Relaxed surfaces of Cd3Pd2 (Immm)

Miller indices refer to the conventional cell with roughly a = 3.0 Å, b = 3.6 Å, c = 15.8 Å. A slab's termination, or an adsorbate's site, needn't be the most stable one. Unless it was free, the lattice is the bulk crystal's, which may come from another functional.

A (001) slab with H added as an adsorbate (Cd12HPd8), relaxed in RPBE with the first 12 atoms held:
21
Lattice="0 7.1859 0 -6.4007 -3.5929 0 0 0 20.6986" pbc="T T F"
Cd -3.2 0 5.985
Cd 0 0 5.985
Cd -3.2 3.593 5.985
Cd 0 3.593 5.985
Pd -4.801 -1.796 7.499
Pd -4.801 1.796 7.499
Pd -1.6 1.796 7.499
Pd -1.6 5.389 7.499
Cd -3.2 0 9.099
Cd 0 0 9.099
Cd -3.2 3.593 9.099
Cd 0 3.593 9.099
Pd -4.827 -1.843 10.685
Pd -4.827 1.843 10.685
Pd -1.574 1.75 10.685
Pd -1.574 5.436 10.685
Cd -3.23 0 12.177
Cd -3.17 3.593 12.177
Cd 0 3.593 12.184
Cd 0 0 12.516
H 0 0 14.27

A (001) slab with H added as an adsorbate (Cd12HPd8), relaxed in RPBE with the first 12 atoms held:
21
Lattice="0 7.1859 0 -6.4007 -3.5929 0 0 0 20.6986" pbc="T T F"
Cd -3.2 0 5.985
Cd 0 0 5.985
Cd -3.2 3.593 5.985
Cd 0 3.593 5.985
Pd -4.801 -1.796 7.499
Pd -4.801 1.796 7.499
Pd -1.6 1.796 7.499
Pd -1.6 5.389 7.499
Cd -3.2 0 9.099
Cd 0 0 9.099
Cd -3.2 3.593 9.099
Cd 0 3.593 9.099
Pd -4.801 -1.766 10.617
Pd -4.801 1.766 10.617
Pd -1.6 1.796 10.763
Pd -1.6 5.389 10.763
Cd -6.396 0 12.206
Cd -3.205 0 12.206
Cd -6.34 3.593 12.329
Cd -3.261 3.593 12.329
H -4.801 3.593 13.594

A (001) slab with H added as an adsorbate (Cd12HPd8), relaxed in RPBE with the first 12 atoms held:
21
Lattice="0 7.1859 0 -6.4007 -3.5929 0 0 0 20.6986" pbc="T T F"
Cd -3.2 0 5.985
Cd 0 0 5.985
Cd -3.2 3.593 5.985
Cd 0 3.593 5.985
Pd -4.801 -1.796 7.499
Pd -4.801 1.796 7.499
Pd -1.6 1.796 7.499
Pd -1.6 5.389 7.499
Cd -3.2 0 9.099
Cd 0 0 9.099
Cd -3.2 3.593 9.099
Cd 0 3.593 9.099
Pd -4.805 1.796 10.66
Pd -1.563 1.795 10.681
Pd -1.633 5.388 10.662
Pd -4.796 -1.801 10.939
Cd -3.153 0.119 12.237
Cd -3.151 3.469 12.239
Cd -0.06 3.7 12.234
Cd -0.061 7.074 12.236
H -4.636 -1.801 12.603
